Relaxed structures: In0.5625Ga0.4375As0.1875P0.8125/In0.4375Al0.3125Ga0.25As on InP(001)

Each layer is strained to the substrate's lattice, and an alloy is one quasirandom cell.

Bulk In0.5625Ga0.4375As0.1875P0.8125, strained in its (001) plane (3 As, 7 Ga, 9 In and 13 P atoms), relaxed in r2SCAN+rVV10:
32
Lattice="8.3226 0 0 0 8.3226 0 0 0 11.1166" pbc="T T T"
In 0.062 0.025 0.706
In 4.111 0.035 0.698
In 0.053 4.141 0.695
Ga 4.104 4.125 0.696
P 6.124 4.14 1.977
P 6.242 0.023 2.094
P 2.199 4.241 2.125
P 2.094 8.233 2.242
In 2.116 2.112 3.549
In 6.196 2.12 3.543
Ga 2.166 6.204 3.514
In 6.159 6.208 3.485
P 0.005 2.189 4.944
As 0.1 6.131 4.86
P 4.057 6.242 4.979
P 4.144 2.077 5.056
In 0.048 0.025 6.298
Ga 0.047 4.127 6.287
Ga 4.115 4.161 6.266
Ga 4.109 8.32 6.291
P 6.236 4.152 7.441
P 6.125 0.014 7.547
P 2.09 4.142 7.624
P 2.196 0.019 7.729
Ga 2.124 6.209 8.914
In 6.205 6.209 8.907
Ga 2.121 2.118 9
In 6.2 2.121 8.991
P 0.112 2.08 10.308
As 0.099 6.248 10.278
P 4.046 2.19 10.42
As 4.067 6.136 10.4

A superlattice of the two layers (9 Al, 28 As, 14 Ga, 25 In and 20 P atoms), relaxed in r2SCAN:
96
Lattice="8.3226 0 0 0 8.3226 0 0 0 34.0783" pbc="T T T"
In 0.015 4.239 0.692
Ga 4.16 4.227 0.684
In 0.016 8.242 0.702
In 4.157 8.268 0.674
P 6.129 4.196 2.017
P 2.207 4.296 2.069
P 6.237 8.313 2.131
P 2.1 8.198 2.182
In 2.121 2.119 3.458
In 6.197 2.127 3.517
Ga 2.173 6.212 3.507
In 6.16 6.218 3.555
P 0.025 2.194 4.895
As 0.12 6.137 4.871
P 4.129 2.082 5.012
P 4.041 6.245 4.996
In 0.058 0.043 6.276
Ga 4.101 0.012 6.274
Ga 0.057 4.119 6.265
Ga 4.107 4.154 6.253
P 6.24 4.149 7.415
P 6.127 0.021 7.519
P 2.089 4.137 7.613
P 2.196 0.028 7.717
Ga 2.123 6.211 8.893
In 6.205 6.212 8.883
Ga 2.121 2.119 8.983
In 6.204 2.122 8.966
P 0.113 2.08 10.28
As 0.1 6.248 10.263
P 4.047 2.191 10.389
As 4.065 6.136 10.383
In 0.069 0.034 11.8
In 4.104 0.044 11.786
In 0.06 4.132 11.787
Ga 4.1 4.114 11.787
P 6.126 4.123 13.054
P 6.24 0.041 13.167
P 2.2 4.22 13.229
P 2.096 8.254 13.345
In 6.165 6.21 14.516
In 6.201 2.119 14.639
Ga 2.165 6.205 14.58
In 2.118 2.111 14.707
As 0.083 6.122 15.9
P 4.078 6.234 16.02
P 8.302 2.18 16.095
P 4.18 2.076 16.212
Al 0.006 4.167 17.378
Al 4.146 4.208 17.354
In 0.005 8.292 17.397
Al 4.145 8.264 17.357
As 2.084 4.247 18.715
As 6.229 4.273 18.7
As 2.199 8.23 18.834
As 6.116 8.206 18.817
In 2.124 2.116 20.249
In 6.189 2.115 20.215
Al 2.102 6.201 20.204
Ga 6.199 6.2 20.236
As 0.01 6.233 21.524
As 4.13 6.13 21.642
As 8.309 2.072 21.722
As 4.167 2.183 21.858
In 0.022 4.213 23.196
Ga 4.143 4.219 23.208
In 0.022 8.254 23.197
In 4.138 8.258 23.205
As 6.141 4.269 24.622
As 2.185 4.172 24.711
As 6.243 8.211 24.732
As 2.079 8.317 24.822
Al 2.117 2.112 26.133
In 6.207 2.111 26.119
Ga 2.113 6.213 26.116
Ga 6.204 6.206 26.113
As 8.318 6.131 27.412
As 0.097 2.187 27.536
As 4.161 6.239 27.528
As 4.064 2.079 27.65
Al 0.015 4.206 28.923
Al 4.145 4.201 28.934
In 0.015 8.274 28.931
Al 4.146 8.279 28.943
As 6.243 4.243 30.26
As 2.078 4.283 30.287
As 2.19 8.216 30.404
As 6.137 8.243 30.375
In 2.106 2.123 31.787
In 6.211 2.118 31.826
Al 2.108 6.211 31.803
Ga 6.205 6.206 31.761
As 8.31 6.242 33.085
As 4.168 6.136 33.195
As 0.017 2.077 33.324
As 4.139 2.193 33.406
